Relaxed crystal structures

Ta2MoRe (Fm-3m), relaxed in PBEsol:
{"group": "Fm-3m", "cell": {"a": 6.364}, "sites": [["Ta", "8c", 0.25, 0.25, 0.25], ["Mo", "4a", 0, 0, 0], ["Re", "4b", 0.5, 0.5, 0.5]]}

Ta2ReOs (Fm-3m), relaxed in PBEsol:
{"group": "Fm-3m", "cell": {"a": 6.325}, "sites": [["Ta", "8c", 0.25, 0.25, 0.25], ["Re", "4a", 0, 0, 0], ["Os", "4b", 0.5, 0.5, 0.5]]}

Ta2WMo (Fm-3m), relaxed in PBEsol:
{"group": "Fm-3m", "cell": {"a": 6.404}, "sites": [["Ta", "8c", 0.25, 0.25, 0.25], ["Mo", "4a", 0, 0, 0], ["W", "4b", 0.5, 0.5, 0.5]]}
